Relaxed structures: CoZr on amorphous ZrO2

The learned potential PET-MAD made the oxide and the electrode by melting and quenching. DFT then relaxed the atoms toward forces of 0.1 eV/Å.

A periodic stack of oxide and electrode (Co36O84Zr77), relaxed in r2SCAN:
197
Lattice="10.5 0 0 0 10.5 0 0 0 25.0561" pbc="T T T"
Zr 3.876 2.697 0.137
Zr 4.414 9.569 0.098
Zr 1.564 6.281 0.342
O 3.664 7.552 0.307
Zr 9.825 9.552 0.774
O 8.442 7.909 0.907
Zr 0.048 2.637 0.951
Zr 7.264 1.396 1.108
O 3.867 0.759 1.2
O 5.716 2.988 1.241
O 0.913 4.543 1.207
O 0.736 7.98 1.18
O 0.704 0.589 1.348
O 8.525 3.103 1.567
O 5.632 8.806 1.575
O 5.35 5.872 1.823
O 8.173 10.199 1.841
Zr 7.223 4.756 1.9
O 3.181 3.08 2.075
O 2.54 6.268 2.259
O 2.962 9.122 2.259
Zr 2.334 0.517 2.601
Zr 7.439 8.378 2.628
Zr 4.276 7.503 2.652
O 8.071 6.258 2.878
O 6.354 1.216 3.021
O 0.651 2.666 3.008
Zr 1.87 4.416 3.195
Zr 1.288 7.91 3.243
Zr 4.885 2.757 3.327
O 9.675 8.297 3.399
O 6.511 3.997 3.66
O 0.583 5.942 3.776
O 5.842 7.738 3.854
O 1.156 9.954 3.937
O 9.13 0.825 4.084
O 3.499 1.279 4.149
O 3.685 4.325 4.259
O 3.026 7.67 4.405
Zr 9.306 6.519 4.6
O 7.79 9.237 4.613
Zr 7.131 0.806 4.874
Zr 10.152 2.433 4.864
O 9.278 4.396 5.015
Zr 9.919 9.687 5.131
O 1.368 3.707 5.339
O 5.626 2.282 5.424
O 7.357 6.232 5.442
O 0.579 7.9 5.505
O 5.536 10.042 5.575
Zr 7.167 4.16 5.673
O 8.217 2.276 5.844
Zr 6.41 8.124 5.858
Zr 3.935 0.629 6.079
O 0.076 0.893 6.257
Zr 3.255 4.224 6.267
Zr 2.561 7.777 6.383
O 4.582 7.292 6.529
O 5.295 4.588 6.574
Zr 0.064 4.798 6.832
O 2.052 5.8 6.883
O 2.614 9.784 6.875
O 3.453 2.356 7.069
Co 8.169 6.404 7.216
Co 10.072 7.711 7.411
Co 6.222 10.414 7.46
Zr 9.204 1.649 7.766
Zr 5.697 2.736 7.876
Zr 5.416 6.174 8.094
Co 8.135 3.971 8.359
Zr 1.319 10.126 8.636
Zr 7.877 8.589 8.698
Zr 2.74 2.492 9.102
Co 0.001 3.776 9.099
Zr 2.086 5.733 9.145
Co 9.296 5.955 9.114
Co 7.102 0.877 9.241
Co 4.378 4.298 9.504
Zr 4.901 9.588 9.514
Co 9.518 10.325 9.804
Co 4.037 7.117 10.112
Co 0.651 1.878 10.19
Zr 7.044 4.859 10.344
Zr 10.472 7.896 10.328
Co 2.94 0.453 10.633
Co 6.172 7.352 10.836
Co 2.491 8.736 10.797
Zr 8.732 2.098 10.888
Zr 5.512 2.039 11.002
Co 1.887 4.05 11.004
Co 8.338 7.11 11.409
Zr 10.067 4.917 11.503
Co 1.952 6.566 11.548
Zr 7.688 9.637 11.588
Zr 4.247 5.047 11.77
Zr 0.613 10.478 11.955
Co 4.339 0.208 12.395
Zr 2.642 2.36 12.611
Co 7.77 3.6 12.587
Zr 4.498 7.994 12.75
Co 1.662 8.274 13.064
Co 10.001 2.356 13.221
Co 5.283 3.328 13.3
Zr 7.003 5.832 13.413
Zr 9.857 7.331 13.535
Zr 1.905 5.334 13.732
Co 7.155 8.525 13.773
Zr 7.033 1.372 13.9
Co 9.698 4.692 13.977
Co 5.376 9.965 14.301
Co 4.557 5.648 14.471
Co 1.357 1.517 14.552
Zr 2.68 10.052 14.653
Zr 9.739 10.366 14.731
Co 4.342 1.588 14.863
Co 8.136 3.287 15.055
Co 3.096 3.522 15.141
Co 2.889 7.481 15.052
Co 8.516 7.917 15.566
Co 7.31 9.865 15.743
Zr 0.365 3.369 15.792
Zr 5.724 3.777 15.874
Co 0.603 5.839 15.925
Zr 5.497 7.596 15.921
Zr 8.594 5.552 16.22
Zr 0.774 8.222 16.48
Co 0.39 0.26 16.735
Zr 3.069 5.583 16.735
Zr 8.447 1.585 16.931
Zr 5.47 0.27 16.959
Zr 2.519 1.596 17.079
Co 3.176 9.538 17.342
O 4.862 6.715 17.777
O 5.852 4.297 17.89
Zr 8.575 9.059 17.893
O 8.675 5.364 18.35
O 0.123 7.915 18.54
Zr 0.354 5.903 18.681
O 3.539 2.515 18.764
O 2.383 5.922 18.766
Zr 6.688 6.293 18.845
O 5.566 1.125 18.957
O 8.011 2.244 18.996
O 0.433 3.656 19.14
O 7.761 7.846 19.212
O 1.646 1.082 19.314
Zr 3.619 7.518 19.258
Zr 0.788 9.748 19.34
Zr 5.372 3.219 19.469
Zr 3.751 0.312 19.718
Zr 8.949 3.909 19.76
O 9.195 10.12 19.887
Zr 7.29 0.609 20.067
Zr 2.091 2.989 20.182
O 5.434 7.322 20.21
O 6.881 4.707 20.317
O 2.785 9.151 20.476
O 3.909 4.092 20.651
O 10.117 5.561 20.679
O 6.268 2.392 21.178
O 5.599 10.203 21.235
O 3.181 6.716 21.258
O 0.494 8.587 21.297
O 2.938 1.46 21.411
O 8.942 3.361 21.702
O 1.597 3.91 21.997
Zr 5.748 8.113 22.045
Zr 9.323 9.454 21.959
O 7.887 0.511 22.134
O 7.8 8.14 22.148
Zr 2.231 8.194 22.345
O 0.062 0.774 22.373
Zr 6.737 4.248 22.432
Zr 3.341 5.009 22.43
Zr 10.283 5.009 22.671
O 8.234 5.543 22.737
O 5.34 5.814 22.694
Zr 5.741 1.256 22.871
O 4.142 8.779 23.026
Zr 1.975 1.006 23.162
Zr 9.07 1.941 23.178
O 4.819 3.239 23.256
O 1.802 6.349 23.268
O 7.197 2.607 23.71
O 3.977 0.894 23.829
O 1.881 9.65 23.784
O 9.516 8.98 23.927
O 10.128 3.434 24.052
Zr 8.244 7.16 24.116
O 6.192 7.814 24.126
O 10.119 6.226 24.327
O 3.455 4.897 24.648
O 6.23 0.314 24.708
O 1.899 2.305 24.699
Zr 5.133 6.193 24.891
O 7.09 5.457 25.01
O 9.163 1.108 25.051

A periodic stack of oxide and electrode (Co36O84Zr77), relaxed in r2SCAN:
197
Lattice="10.5 0 0 0 10.5 0 0 0 25.2962" pbc="T T T"
O 2.887 8.331 0.139
O 7.659 10.04 0.117
O 2.923 0.538 0.496
Zr 2.032 3.743 0.455
Zr 9.348 3.664 0.51
O 0.399 5.124 0.89
O 3.079 5.51 0.923
O 0.273 7.678 0.968
O 8.162 5.266 1.165
Zr 9.127 9.053 1.242
O 0.308 10.216 1.24
O 0.433 2.583 1.328
O 7.947 2.682 1.601
O 5.856 1.195 1.659
Zr 1.962 9.148 1.757
O 3.265 3.114 2.003
Zr 3.939 1.136 2.147
O 5.737 5.41 2.333
O 3.962 9.475 2.434
O 8.783 0.164 2.46
Zr 0.043 1.28 2.778
Zr 3.852 5.173 2.839
Zr 0.062 6.331 2.836
O 8.869 7.744 2.801
Zr 7.419 4.544 3.048
O 1.894 0.366 3.116
O 1.503 7.924 3.224
O 9.399 4.813 3.385
Zr 7.274 1.104 3.5
O 6.665 9.576 3.627
O 1.863 5.411 3.78
O 6.426 2.983 3.898
O 9.062 1.974 4.093
O 4.099 7.041 4.055
O 4.361 0.923 4.205
Zr 4.755 9.097 4.254
O 1.073 2.286 4.498
O 4.193 4.202 4.557
Zr 8.042 8.284 4.647
O 7.324 5.897 4.761
O 10.403 6.846 4.898
Zr 2.402 0.724 5.167
Zr 1.977 7.299 5.162
O 9.161 9.763 5.176
O 2.888 9.184 5.263
O 6.732 1.059 5.532
Zr 2.155 4.114 5.541
Zr 5.235 2.517 5.633
Zr 5.319 6.091 5.587
O 6.062 8.071 5.565
O 0.117 4.29 5.829
Zr 9.853 2.332 5.95
O 3.146 2.405 6.122
Zr 9.053 5.54 6.115
O 8.176 3.615 6.321
O 3.134 5.892 6.284
O 0.894 0.608 6.502
O 8.674 7.655 6.592
O 5.423 4.338 6.81
O 1.274 8.009 7.053
Zr 10.124 9.429 7.05
O 9.01 0.97 7.284
Zr 6.984 0.272 7.443
Co 5.342 8.216 7.473
Co 0.597 4.152 7.669
Co 4.592 0.422 8.021
Zr 2.022 1.904 8.128
Zr 7.05 3.847 8.148
Zr 4.178 5.659 8.339
Zr 2.929 9.017 8.269
Zr 7.693 7.571 8.457
Co 4.524 2.808 8.671
Zr 0.938 6.497 8.712
Co 9.029 5.394 9.131
Zr 9.305 1.426 9.308
Co 9.887 9.3 9.433
Co 6.532 1.67 9.487
Co 2.55 4.21 9.505
Co 5.569 9.368 9.5
Co 0.062 3.659 9.738
Co 1.524 0.089 9.756
Co 6.796 5.769 10.102
Co 4.159 7.594 10.314
Co 7.802 9.811 10.326
Zr 4.045 0.961 10.366
Co 8.162 3.585 10.457
Co 1.53 8.286 10.489
Zr 5.057 4.038 10.888
Zr 9.595 7.371 11.042
Co 6.665 7.795 10.968
Zr 1.831 2.798 11.394
Co 10.183 4.945 11.461
Zr 0.096 0.024 11.735
Zr 2.067 6.094 11.816
Co 5.664 9.813 11.906
Zr 7.27 1.555 11.997
Co 9.703 2.442 11.97
Zr 3.133 9.257 12.278
Zr 7.853 5.155 12.496
Zr 5.196 6.916 12.849
Zr 7.896 8.873 13.112
Co 5.755 3.706 13.228
Co 1.738 1.189 13.425
Zr 4.422 1.38 13.597
Co 9.598 6.579 13.567
Zr 0.612 8.502 13.81
Zr 0.023 3.884 13.875
Co 7.859 2.965 14.305
Zr 3.325 4.302 14.349
Co 3.178 7.46 14.268
Co 5.496 9.453 14.274
Zr 9.689 0.912 14.592
Co 1.166 6.001 14.746
Co 6.967 0.698 14.83
Co 7.491 7.271 14.929
Zr 6.472 5.22 15.227
Co 5.727 2.686 15.351
Co 1.29 2.068 15.518
Zr 2.705 10.285 15.513
Co 9.185 5.258 15.635
Co 9.744 7.503 15.844
Co 3.413 5.842 16.316
Zr 4.935 7.915 16.28
Zr 8.147 9.368 16.419
Co 0.259 9.82 16.441
Zr 1.738 7.668 16.592
Co 3.341 2.051 16.671
Zr 8.612 3.19 16.797
Zr 1.229 4.316 16.794
Zr 5.532 0.93 17.121
Zr 4.859 4.031 17.358
Zr 8.129 6.387 17.737
O 5.248 9.362 17.882
Zr 0.754 1.245 17.98
O 8.029 8.602 18.371
O 5.901 2.443 18.675
O 8.111 4.275 18.677
O 1.647 7.72 18.69
O 1.402 4.847 18.816
Zr 10.264 8.729 18.944
Zr 3.11 9.493 18.884
Zr 3.053 6.073 18.976
O 4.325 4.431 19.364
O 9.586 6.538 19.432
O 10.088 0.295 19.534
Zr 10.091 4.51 19.558
Zr 6.271 8.87 19.572
O 2.126 1.153 19.676
Zr 3.921 2.268 19.691
O 4.297 7.673 19.873
O 4.484 0.101 20.11
O 6.841 6.903 20.121
O 7.011 0.137 20.235
Zr 6.905 3.585 20.246
O 1.627 9.237 20.626
O 9.082 8.768 20.877
Zr 8.814 0.311 21.12
O 2.287 6.132 21.145
O 5.508 2.313 21.218
O 8.22 2.354 21.201
O 0.501 3.859 21.32
O 8.653 4.774 21.258
Zr 8.552 6.835 21.322
O 3.146 3.166 21.529
Zr 1.649 0.565 21.612
O 5.957 4.771 21.568
Zr 5.144 6.78 21.599
O 5.899 8.764 21.739
Zr 5.582 0.373 21.969
Zr 1.656 7.798 22.119
O 10.386 1.323 22.211
O 3.482 0.674 22.522
Zr 2.05 4.504 22.502
Zr 9.491 3.284 22.616
O 10.235 7.092 22.599
O 7.599 10.444 22.809
Zr 4.924 3.506 22.927
O 7.111 6.858 22.862
O 3.594 8.001 22.9
O 4.103 5.519 22.972
O 1.466 9.626 23.185
O 5.802 1.822 23.698
Zr 6.947 8.792 23.831
O 1.74 6.294 23.864
O 0.626 3.676 23.977
O 5.289 9.901 24.03
O 8.947 5.005 24.068
Zr 3.287 9.921 24.15
O 3.18 3.511 24.155
O 8.63 2.389 24.356
O 6.022 4.277 24.531
Zr 10.329 6.507 24.629
Zr 3.735 6.668 24.663
Zr 7.083 5.822 24.851
O 8.542 7.698 24.899
O 5.662 7.3 24.968
Zr 7.022 1.437 25.237

A periodic stack of oxide and electrode (Co36O84Zr77), relaxed in r2SCAN:
197
Lattice="10.5 0 0 0 10.5 0 0 0 25.2978" pbc="T T T"
O 2.705 2.254 0.093
Zr 3.704 4.278 0.198
O 1.526 8.247 0.248
Zr 7.332 2.3 0.31
O 9.189 3.418 0.262
O 5.496 5.432 0.264
O 0.55 0.977 0.737
O 9.652 9.05 0.861
O 8.318 0.667 0.972
O 5.828 0.379 1.117
O 7.93 5.846 1.19
O 2.815 6.014 1.17
O 3.102 10.271 1.25
O 0.034 5.932 1.472
O 4.711 8.223 1.521
O 0.973 3.495 1.659
Zr 6.028 6.698 1.787
Zr 2.728 8.17 1.844
O 7.256 8.433 1.876
Zr 2.124 1.739 2.077
O 7.117 3.339 2.109
O 3.603 3.636 2.221
Zr 9.257 4.216 2.238
Zr 9.178 7.431 2.163
Zr 9.669 0.174 2.471
Zr 1.829 5.006 2.853
Zr 5.147 9.917 2.864
O 9.593 2.241 2.995
O 1.133 0.19 3.085
Zr 5.353 2.726 3.12
O 3.899 1.124 3.213
O 1.756 7.065 3.312
O 8.624 6.02 3.506
O 9.824 8.735 3.503
O 5.387 6.378 3.56
O 6.329 1.003 3.743
O 3.411 9.101 3.707
O 0.036 4.496 3.978
O 1.924 2.414 4.156
O 8.905 0.3 4.504
O 6.053 9.069 4.525
Zr 2.444 0.237 4.714
O 2.677 5.125 4.748
O 4.964 3.412 4.796
Zr 10.318 2.481 4.957
Zr 2.321 7.141 5.304
Zr 7.099 0.119 5.4
Zr 6.042 7.091 5.375
O 6.962 5.281 5.476
Zr 9.083 5.602 5.524
Zr 10.044 9.209 5.626
O 8.753 3.481 5.747
O 8.108 7.661 5.749
O 1.692 9.079 5.681
O 0.587 0.693 5.783
Zr 3.079 3.409 5.851
O 0.284 6.956 5.902
O 4.136 7.33 6.183
O 3.291 1.241 6.299
O 1.077 3.399 6.413
O 6.646 1.628 6.702
Zr 6.784 3.839 6.874
O 8.508 9.994 6.92
O 4.615 3.499 7.236
Zr 1.468 0.332 7.802
Zr 7.766 8.061 7.832
Zr 4.726 1.292 8.013
Zr 0.297 7.013 8.112
Zr 0.528 3.815 8.348
Zr 4.21 7.431 8.318
Co 9.882 9.44 8.273
Co 8.791 5.544 8.36
Zr 7.909 0.915 8.472
Co 6.454 5.976 8.681
Zr 4.418 4.396 9.093
Co 5.705 9.413 9.111
Co 10.372 1.618 9.293
Co 2.24 5.81 9.307
Co 1.85 8.621 9.46
Co 3.54 10.121 9.536
Co 6.002 2.503 9.893
Zr 7.88 4.043 10.238
Co 7.705 9.484 10.241
Co 10.351 5.212 10.367
Zr 2.379 1.838 10.467
Zr 8.688 7.053 10.695
Zr 10.392 9.963 10.657
Co 8.53 1.397 10.792
Co 5.922 6.312 10.908
Co 10.427 2.955 11.191
Co 1.963 4.411 11.19
Zr 5.673 0.653 11.262
Co 3.687 5.991 11.395
Zr 1.259 7.067 11.568
Zr 4.341 8.486 11.565
Co 2.217 9.843 11.678
Co 6.755 8.266 12.04
Zr 4.907 3.772 12.17
Co 8.448 9.936 12.542
Co 7.324 5.559 12.576
Co 0.145 1.117 12.695
Zr 8.015 2.006 12.943
Co 1.408 3.07 13.039
Zr 9.868 4.904 13.14
Zr 3.032 1.165 13.55
Co 2.839 7.758 13.525
Co 5.588 1.81 13.67
Zr 2.543 5.221 13.915
Zr 8.5 7.603 13.897
Zr 0.712 9.296 13.885
Zr 5.33 6.793 14.083
Zr 6.213 9.938 14.251
Co 0.614 6.815 14.593
Co 4.066 3.444 14.707
Zr 6.838 4.03 14.674
Co 3.439 9.541 14.709
Co 8.909 10.334 14.854
Zr 10.181 2.399 15.042
Co 7.462 1.736 15.644
Co 9.036 5.677 15.645
Co 2.14 2.751 15.781
Co 7.271 8.306 16
Co 6.848 5.986 16.134
Zr 2.67 7.531 16.181
Zr 4.845 1.552 16.266
Zr 0.722 4.962 16.546
Co 4.837 9.308 16.468
Zr 1.818 0.296 16.591
Zr 4.526 4.861 16.626
Zr 9.699 8.327 16.784
Co 9.656 0.508 16.993
Zr 8.217 3.598 17.375
Zr 7.145 10.411 17.424
Co 0.136 2.476 17.511
Zr 5.882 7.325 17.937
O 1.505 6.423 17.975
O 4.966 1.357 18.458
O 2.19 10.186 18.547
O 4.155 4.348 18.675
Zr 4.242 9.838 18.804
O 10.068 8.39 18.929
O 7.036 3.703 19.102
Zr 3.177 6.131 19.304
O 6.404 9.629 19.304
Zr 0.303 10.468 19.389
O 9.43 4.992 19.467
O 4.505 7.741 19.635
Zr 5.144 2.943 19.717
Zr 0.167 3.288 19.734
Zr 0.202 6.608 19.701
O 6.907 6.673 19.829
Zr 8.093 8.691 19.895
O 1.511 4.8 20.341
O 0.946 1.631 20.515
O 1.882 7.402 20.494
Zr 7.796 4.794 20.696
O 9.036 10.362 20.801
O 3.956 10.488 20.89
O 9.275 7.192 21.089
O 3.687 2.815 21.19
O 3.999 5.659 21.18
O 1.331 9.833 21.224
O 8.937 3.037 21.276
O 6.437 1.386 21.445
O 6.057 3.995 21.358
Zr 5.492 6.96 21.418
O 6.952 8.679 21.795
Zr 2.387 1.06 21.869
Zr 8.532 1.244 22.198
Zr 5.461 10.137 22.204
Zr 2.552 4.503 22.283
O 4.267 8.277 22.335
Zr 2.179 8.365 22.283
O 7.202 6.06 22.462
O 1.599 2.766 22.86
Zr 5.554 2.793 22.931
O 2.062 6.406 23.042
Zr 8.699 7.765 22.951
O 4.255 1.184 23.122
O 0.271 8.179 23.371
O 4.163 4.226 23.492
O 10.085 1.316 23.603
O 2.144 10.235 23.618
O 8.725 9.676 23.722
O 7.075 1.115 23.834
O 7.178 3.64 23.89
O 9.458 6.069 24.045
O 5.425 9.65 24.235
Zr 7.494 5.495 24.539
O 1.689 4.548 24.575
O 7.307 7.624 24.552
Zr 0.206 9.944 24.563
Zr 0.632 2.721 24.794
Zr 0.874 6.459 24.772
Zr 4.199 0.613 25.106
O 5.213 2.578 25.281
Zr 7.238 9.577 25.286

A periodic stack of oxide and electrode (Co36O84Zr77), relaxed in r2SCAN:
197
Lattice="10.5 0 0 0 10.5 0 0 0 24.871" pbc="T T T"
O 6.039 4.34 0.049
Zr 7.702 5.727 0.131
Zr 7.264 9.283 0.062
O 8.56 3.559 0.201
Zr 4.26 6.939 0.235
O 8.106 0.589 0.344
Zr 6.692 2.327 0.318
Zr 4.021 10.381 0.53
O 2.924 5.679 0.976
O 10.433 1.931 1.052
O 8.403 7.753 1.125
O 0.301 4.507 1.223
O 3.476 8.538 1.416
O 10.428 9.71 1.378
O 2.627 0.96 1.629
O 5.086 1.599 1.633
O 5.806 9.531 1.732
O 0.464 7.25 1.817
O 5.367 6.64 1.98
O 7.95 5.107 2.093
O 7.48 2.251 2.281
Zr 9.235 3.362 2.254
Zr 1.607 5.59 2.39
Zr 0.825 0.663 2.588
Zr 9.318 8.252 2.917
Zr 3.67 2.353 3.026
Zr 6.521 0.525 3.103
O 2.33 3.879 3.238
Zr 4.473 8.156 3.244
Zr 6.345 5.415 3.339
O 8.256 9.958 3.293
O 10.037 1.905 3.605
O 5.116 3.826 3.695
O 10.35 4.479 3.756
O 2.813 6.801 3.859
O 7.824 7.056 3.984
O 0.229 9.758 4.071
O 2.113 1.549 4.16
O 3.127 9.435 4.189
O 4.907 1.289 4.257
O 10.363 7.167 4.391
O 5.725 9.317 4.413
O 7.548 4.324 4.679
O 5.329 6.686 4.673
O 7.419 1.39 4.882
Zr 1.052 3.208 4.948
Zr 1.563 8.311 4.908
Zr 9.14 5.617 5.041
Zr 9.184 0.441 5.116
Zr 6.124 2.861 5.457
Zr 6.788 8.028 5.787
Zr 3.688 5.91 5.858
Zr 4.19 10.303 5.895
O 2.597 4.016 5.964
O 8.371 9.293 6.019
O 0.062 1.753 6.162
O 1.87 6.834 6.311
O 5.12 4.487 6.408
O 10.218 4.525 6.451
O 8.075 6.34 6.624
O 4.783 1.743 6.67
O 5.921 9.718 7.011
Zr 0.988 0.241 7.477
Zr 3.594 3.248 7.748
Zr 6.476 5.35 7.803
Zr 9.795 2.974 7.93
Zr 2.251 7.917 8.016
Zr 8.471 9.712 8.147
Zr 9.705 6.269 8.202
Zr 5.741 0.949 8.472
Co 7.255 3.019 8.498
Zr 5.297 8.249 8.525
Co 3.175 0.318 8.591
Co 1.592 4.838 8.575
Co 3.654 5.684 9.109
Co 0.017 8.459 9.121
Co 1.622 2.221 9.219
Co 7.763 7.549 9.442
Co 10.271 0.645 9.712
Co 0.163 4.235 10.248
Co 5.651 6.04 10.198
Co 6.798 9.967 10.301
Zr 5.384 3.472 10.445
Zr 8.029 4.8 10.353
Zr 8.203 1.639 10.482
Co 3.562 1.661 10.475
Co 2.631 3.928 10.609
Co 3.815 7.673 10.601
Zr 1.852 9.771 10.552
Co 4.422 9.849 10.633
Zr 1.354 6.538 10.787
Co 9.298 6.648 11.112
Zr 9.309 9.106 11.251
Zr 6.361 7.916 11.6
Co 5.628 1.009 11.739
Co 3.841 5.566 11.742
Zr 0.997 2.136 11.851
Co 3.168 0.414 12.544
Co 9.376 0.825 12.642
Co 7.384 10.09 12.823
Zr 9.614 4.607 12.85
Co 0.528 7.408 13.07
Zr 3.444 8.064 13.129
Zr 3.951 2.772 13.181
Zr 6.047 5.402 13.172
Zr 7.217 2.529 13.307
Zr 0.873 9.943 13.601
Zr 1.96 5.158 13.706
Zr 8.503 7.447 13.925
Co 9.79 2.381 14.211
Co 5.941 7.966 14.435
Zr 5.592 0.139 14.494
Co 1.791 1.879 14.638
Co 4.084 5.943 14.932
Co 3.19 10.218 14.933
Co 5.48 3.661 14.992
Co 8.196 4.72 14.952
Co 10.487 5.964 14.973
Co 1.871 7.666 15.15
Zr 8.813 0.223 15.297
Co 3.005 3.731 15.541
Co 10.147 8.475 15.45
Co 7.484 8.645 16.063
Zr 0.212 3.509 16.269
Zr 6.397 6.007 16.269
Zr 7.266 2.792 16.414
Zr 4.108 8.214 16.356
Zr 3.768 1.722 16.587
Zr 1.309 9.841 16.615
Zr 2.173 5.681 16.881
Zr 9.453 6.538 17.084
Co 4.697 4.125 17.223
Co 9.135 9.39 17.636
O 5.245 7.306 17.868
O 0.431 2.902 18.3
O 7.617 6.231 18.289
O 2.874 1.317 18.542
O 7.564 2.643 18.543
Zr 6.972 8.186 18.578
O 0.559 9.837 18.609
Zr 7.551 0.637 18.843
O 0.21 6.719 18.824
O 3.068 8.614 18.776
O 5.774 9.992 18.896
Zr 6.989 4.47 19.122
O 4.931 4.776 19.095
O 2.385 5.122 19.151
Zr 3.95 6.637 19.319
Zr 0.336 4.652 19.415
Zr 0.759 1.263 19.451
Zr 3.53 3.269 19.534
O 8.409 9.315 19.646
Zr 3.917 10.313 19.649
Zr 1.062 8.276 19.829
O 9.386 1.353 20.098
O 8.857 4.592 20.264
O 5.645 7.062 20.442
O 1.637 2.746 20.654
O 2.044 10.229 20.805
O 4.169 1.612 20.898
O 7.045 0.791 20.985
O 6.504 3.625 20.987
O 2.704 7.423 21.032
O 0.577 5.71 21.359
Zr 8.304 2.499 21.529
O 3.681 4.251 21.505
O 0.023 8.641 21.468
O 4.609 9.472 21.469
O 7.94 7.536 21.714
Zr 8.665 9.562 21.687
Zr 9.078 5.849 21.991
Zr 2.37 5.743 22.33
Zr 5.819 7.758 22.304
Zr 5.5 0.777 22.414
Zr 2.639 2.366 22.543
O 9.17 0.835 22.634
O 9.523 3.749 22.587
Zr 2.544 9.141 22.595
Zr 5.549 4.213 22.725
O 6.83 9.506 22.838
O 7.294 5.347 22.918
O 6.927 2.357 23.105
O 4.473 6.115 23.079
O 3.318 0.462 23.347
O 4.486 2.622 23.424
O 1.893 4.148 23.477
O 0.935 1.827 23.564
O 1.874 7.214 23.667
O 4.199 8.641 23.848
O 9.144 9.032 23.883
O 9.605 6.15 24.025
O 1.167 9.599 24.022
Zr 0.09 3.563 24.313
O 5.735 0.438 24.446
Zr 10.085 0.434 24.424
O 6.383 7.328 24.414
Zr 0.158 7.888 24.798
